Relaxed structures: amorphous Zn36In35Si29 oxide

A learned potential made each cell by melting and quenching, and DFT then relaxed it at 0 K.

A cell of the glass, with its volume free (In14O60Si12Zn15), relaxed in r2SCAN+rVV10:
101
Lattice="10.7355 0 0 0 10.7355 0 0 0 10.7355" pbc="T T T"
Zn 0.786 6.233 0.425
O 1.354 4.292 0.462
In 0.978 0.858 0.58
O 7.773 2.551 0.621
O 9.595 6.307 0.732
O 5.733 9.245 0.728
O 4.4 6.076 0.87
In 8.522 0.475 1.106
O 4.73 1.028 1.139
O 8.515 9.078 1.319
O 2.353 2.143 1.505
O 4.558 3.595 1.464
Zn 10.441 8.806 1.515
O 10.098 1.712 1.691
O 1.151 7.591 1.726
Zn 2.926 6.848 1.874
Si 3.912 2.174 1.977
O 3.599 8.75 1.989
Zn 8.713 3.22 2.205
O 7.735 5.099 2.176
Si 5.19 8.847 2.212
Si 9.165 5.891 2.26
Zn 1.37 3.704 2.44
In 5.667 5.315 2.383
O 0.756 10.293 2.448
O 10.152 4.658 2.746
O 6.034 7.558 2.748
O 2.505 5.254 3.059
O 8.186 0.119 3.214
Zn 2.045 9.067 3.192
O 9.276 7.176 3.262
In 7.806 8.726 3.315
O 5.527 9.972 3.405
Zn 10.642 1.065 3.522
O 3.823 2.084 3.594
O 6.492 2.157 3.84
O 9.005 2.399 4.076
O 1.004 2.732 4.094
Si 7.762 1.317 4.28
O 5.596 4.835 4.35
O 2.671 7.435 4.414
O 3.129 10.249 4.538
Si 2.3 5.851 4.562
Zn 2.294 1.39 4.706
Si 4.74 10.256 4.833
In 10.091 4.038 4.894
In 5.007 2.934 5.118
O 0.839 5.568 5.257
Zn 9.751 7.134 5.321
O 7.738 8.35 5.347
O 0.122 0.483 5.469
Zn 6.963 5.307 5.592
O 8.81 5.496 5.64
O 7.903 0.644 5.737
O 3.241 5.023 5.689
O 0.266 8.514 5.737
O 5.167 0.751 5.801
O 5.082 8.914 5.756
Zn 2.753 8.526 6.001
O 3.021 2.259 6.38
Si 6.51 8.296 6.412
Si 0.453 9.951 6.422
Zn 9.534 1.518 6.647
In 1.748 3.886 6.715
O 6.141 6.75 6.724
O 10.572 3.169 6.769
O 5.882 3.828 6.895
Zn 4.358 6.063 6.908
O 2.016 10.087 6.948
O 2.839 7.205 7.415
In 6.63 0.517 7.497
O 6.843 9.157 7.761
O 10.286 10.17 7.796
In 3.07 0.917 7.944
O 8.125 1.865 7.923
Si 5.894 4.163 8.487
O 4.911 0.396 8.706
O 2.097 3.693 8.822
O 4.816 5.412 8.769
O 7.419 4.486 8.999
Si 2.493 7.575 8.952
O 9.279 8.112 9.134
O 1.138 8.438 9.068
Si 10.472 9.221 9.123
O 10.189 4.653 9.315
In 8.764 2.85 9.517
O 5.171 3.075 9.475
In 8.666 6.109 9.569
O 3.794 8.347 9.567
O 0.076 2.257 9.84
Si 0.742 3.737 9.764
O 2.243 6.248 9.842
O 2.393 0.388 9.851
Zn 5.123 7.012 10.04
In 7.449 8.997 10.028
O 7.377 0.299 10.081
O 6.967 7.046 10.137
In 3.572 4.446 10.4
O 10.376 10.1 10.485
In 4.138 10.22 10.49
Zn 6.063 1.804 10.641

A cell of the glass, with its volume free (In14O59Si12Zn14), relaxed in r2SCAN+rVV10:
99
Lattice="10.746 0 0 0 10.746 0 0 0 10.746" pbc="T T T"
O 10.37 9.016 0.111
O 10.223 0.795 0.216
In 3.679 3.207 0.227
O 5.5 4.316 0.155
O 10.242 5.734 0.429
In 8.838 7.611 0.479
O 6.794 8.282 0.502
O 3.06 1.227 0.627
O 7.368 0.102 0.7
O 4.227 6.829 0.703
O 0.704 3.432 0.8
O 4.875 10.03 0.957
Zn 1.123 1.6 1.118
O 7.843 5.805 1.218
O 1.993 8.1 1.188
Zn 8.664 1.454 1.373
Si 6.439 9.639 1.369
O 8.574 3.404 1.514
Si 9.223 4.925 1.466
Zn 6.73 4.081 1.583
O 3.312 4.048 2.056
In 10.479 9.833 2.144
In 1.259 4.615 2.42
Zn 4.215 5.802 2.427
O 9.059 8.305 2.411
In 3.502 10.708 2.377
O 1.436 0.223 2.484
Si 2.101 7.893 2.795
O 10.025 5.224 2.873
O 9.221 0.516 3.049
O 6.447 9.619 2.968
O 5.785 4.719 3.107
O 2.378 6.334 3.115
O 3.331 8.8 3.375
O 0.727 8.369 3.51
Zn 3.321 2.99 3.727
O 4.414 1.324 3.809
O 1.374 3.068 3.782
In 9.609 7.013 3.977
Zn 7.942 9.884 4.117
O 5.164 6.934 4.15
Si 6.251 5.746 4.293
O 7.838 5.935 4.354
O 7.17 1.151 4.672
Zn 9.228 1.637 4.666
Si 5.625 1.255 4.985
O 9.314 8.736 5.145
Zn 0.399 9.58 5.136
O 3.391 4.329 5.198
O 0.351 6.066 5.3
In 3.804 7.985 5.303
O 9.668 3.297 5.509
In 0.916 3.856 5.617
O 5.99 4.978 5.726
O 10.266 0.39 5.839
O 2.233 9.558 5.839
O 5.183 2.51 5.947
Zn 8.336 4.615 5.891
O 5.067 10.743 5.918
Zn 3.066 0.553 6.091
Si 4.7 4.062 6.077
O 7.136 9.285 6.517
O 1.984 2.196 6.572
Si 0.92 6.56 6.735
O 2.558 6.895 6.756
O 8.52 6.266 6.97
O 4.576 8.569 7.13
Si 5.725 9.714 7.113
In 8.928 8.569 7.243
O 7.655 3.403 7.425
O 0.311 7.944 7.362
In 0.372 1.149 7.471
O 0.896 5.144 7.598
O 4.408 4.291 7.664
In 2.254 9.027 7.926
O 3.12 0.314 8.063
Zn 3.189 2.368 8.159
Zn 2.958 5.436 8.302
O 10.273 2.669 8.536
Si 8.177 6.041 8.525
Si 8.738 3.153 8.62
O 5.883 10.377 8.593
O 9.019 10.267 8.798
O 0.802 10.412 8.891
In 6.073 3.66 8.96
O 6.639 5.782 8.985
O 9.037 4.727 9.121
O 8.693 7.441 9.149
O 4.749 2.11 9.398
O 2.429 3.71 9.362
Zn 7.402 0.398 9.5
O 7.81 2.341 9.688
In 0.543 4.566 9.743
O 3.252 8.755 9.732
O 2.142 6.39 9.811
In 4.179 0.053 9.862
Si 10.256 10.3 9.882
Zn 6.012 6.505 10.731
Si 2.924 7.493 10.718

A cell of the glass, with its volume free (In14O59Si12Zn14), relaxed in r2SCAN+rVV10:
99
Lattice="10.7058 0 0 0 10.7058 0 0 0 10.7058" pbc="T T T"
O 1.315 5.397 0.033
In 8.837 8.465 0.026
O 3.628 9.444 0.105
Si 6.233 0.462 0.285
Si 7.647 5.215 0.423
O 7.154 1.827 0.482
O 7.834 6.77 0.543
O 8.971 4.275 0.597
Zn 4.785 7.826 0.552
O 10.077 9.961 0.732
In 2.894 4.582 1.23
O 0.757 7.617 1.372
O 1.613 0.795 1.5
Zn 3.559 0.106 1.559
O 6.738 4.564 1.641
O 3.695 6.464 1.588
O 5.524 0.083 1.693
O 9.937 1.854 1.765
O 7.839 9.169 1.832
Zn 1.057 9.53 1.963
Si 0.787 1.944 2.316
In 8.079 2.998 2.287
O 1.445 3.432 2.269
O 5.683 7.678 2.392
In 9.065 10.668 2.573
Zn 5.494 5.625 2.711
O 4.285 3.99 2.773
Zn 10.119 7.426 2.88
Si 7.101 8.253 2.944
O 2.823 9.526 2.918
O 7.698 1.221 3.348
O 3.855 1.382 3.283
O 8.192 7.088 3.28
In 3.139 7.515 3.325
O 10.357 9.364 3.425
In 5.86 0.383 3.939
O 0.709 1.612 3.939
Si 4.303 2.841 3.897
O 10.456 5.873 4.06
Zn 1.588 3.773 4.228
O 2.33 5.605 4.2
Zn 2.469 0.322 4.267
O 8.509 3.717 4.33
O 6.886 9.222 4.263
O 5.746 2.6 4.609
O 6.089 5.706 4.606
O 1.366 7.88 4.605
In 8.452 5.812 4.904
Si 1.059 6.343 4.917
O 3.226 3.103 5.095
Zn 9.919 2.431 5.23
O 4.192 7.548 5.172
Zn 10.693 9.143 5.378
O 4.618 0.041 5.633
O 0.467 3.797 5.844
Si 5.348 6.561 5.783
O 1.819 10.064 5.793
O 9.248 7.495 6.015
In 7.107 3.364 6.057
Zn 7.676 8.864 6.128
Zn 3.584 9.1 6.119
O 8.316 1.743 6.404
O 9.265 10.038 6.401
O 0.964 6.158 6.552
O 6.376 7.44 6.666
O 7.855 5.151 6.885
O 4.797 5.516 6.946
O 0.011 1.436 7.013
In 3.879 3.666 6.956
Si 0.795 4.638 7.19
Si 9.261 0.716 7.264
In 1.736 0.493 7.458
O 5.73 2.784 7.643
In 5.029 0.636 7.651
O 6.472 9.876 7.674
O 3.248 1.793 7.886
O 2.16 4.239 7.939
In 9.315 6.602 7.869
O 3.49 9.548 8.071
O 10.301 4.769 8.277
Zn 6.232 6.117 8.284
O 9.028 0.547 8.848
O 8.059 8.109 8.76
Si 6.619 8.879 8.933
Zn 2.496 2.856 9.415
O 5.548 7.734 9.411
O 1.453 10.322 9.365
Si 2.711 9.244 9.489
O 6.841 4.871 9.706
O 10.294 7.19 9.739
O 2.134 7.725 9.676
O 5.19 0.997 9.825
In 5.839 3.043 9.86
O 0.767 2.57 10.04
In 10.537 0.818 10.234
Zn 10.513 4.209 10.184
O 6.902 9.83 10.277
O 3.927 3.656 10.386
Si 0.985 6.977 10.569

A cell of the glass, with its volume free (In14O60Si12Zn15), relaxed in r2SCAN+rVV10:
101
Lattice="10.9179 0 0 0 10.9179 0 0 0 10.9179" pbc="T T T"
O 4.432 9.317 0.079
O 6.023 1.414 0.203
O 10.089 2.322 0.452
O 0.379 7.08 0.6
Si 10.272 5.801 0.727
Zn 2.055 5.952 0.778
O 7.56 8.527 0.769
In 7.985 2.119 0.865
Si 8.702 9.666 0.866
Zn 2.752 10.042 0.885
In 4.415 2.51 1.022
O 0.494 4.67 1.069
In 5.726 10.448 1.231
O 7.914 0.062 1.403
O 4.866 4.592 1.394
In 7.187 6.584 1.38
O 3.783 0.578 1.657
O 10.019 9.313 1.755
O 0.615 0.571 1.942
In 0.763 2.695 1.889
O 9.122 5.884 1.899
O 2.995 6.407 2.321
O 2.77 3.005 2.417
O 1.667 9.189 2.428
O 7.724 3.339 2.544
Si 0.295 10.073 2.617
O 5.436 2.419 3.017
Zn 3.68 4.719 2.954
Zn 9.229 4.4 3.175
O 6.315 6.728 3.152
O 10.37 2.884 3.384
O 5.627 10.456 3.385
In 3.865 1.183 3.704
In 2.234 7.61 3.729
Si 6.856 2.65 3.757
O 7.531 1.206 4.147
O 8.012 9.48 4.074
O 10.617 10.026 4.146
O 9.943 7.511 4.234
O 1.016 5.792 4.264
Si 5.372 6.785 4.425
O 4.318 8.043 4.42
Si 6.905 10.639 4.354
O 4.493 5.378 4.619
Si 9.434 9.001 4.691
O 9.439 4.994 4.992
Si 10.517 6.19 5.026
O 2.834 0.091 5.067
Zn 0.042 2.486 5.055
O 6.926 3.568 5.106
O 4.211 2.374 5.428
Zn 2.008 4.777 5.561
O 1.99 8.267 5.668
O 6.264 6.96 5.791
O 6.408 10.548 5.935
In 3.752 9.362 5.955
O 1.49 3.007 6.062
In 5.062 3.976 6.22
O 9.648 1.95 6.327
Zn 8.52 3.707 6.254
O 9.369 8.964 6.293
Zn 2.886 1.486 6.493
O 0.07 6.483 6.541
In 0.471 8.575 7.002
O 3.145 4.854 7.116
Si 6.814 0.257 7.415
Si 6.057 6.732 7.388
O 0.287 10.688 7.408
Si 9.984 0.871 7.485
O 8.488 0.144 7.65
O 6.275 1.739 7.628
O 5.952 5.118 7.691
O 3.663 10.182 7.798
O 8.909 4.524 7.909
O 4.698 7.532 7.866
Zn 1.813 3.448 8.083
O 7.354 7.161 8.242
Zn 10.243 5.954 8.253
O 2.662 1.822 8.377
In 2.914 6.418 8.384
In 8.359 8.956 8.374
O 6.485 9.998 8.516
Zn 2.076 0.041 8.609
O 10.073 7.898 8.669
O 1.792 8.068 8.678
O 10.369 1.613 8.873
O 0.734 4.695 8.975
Zn 4.714 9.239 9.108
Zn 7.53 5.181 9.18
Zn 6.134 2.429 9.368
In 9.899 3.526 9.55
O 4.694 3.609 9.994
O 7.78 3.281 10.064
In 0.372 8.592 10.17
O 9.397 5.589 10.301
O 9.389 9.954 10.303
O 3.494 5.925 10.35
O 1.385 10.393 10.378
Zn 10.734 0.645 10.605
O 6.241 5.882 10.568
Si 4.83 5.055 10.756
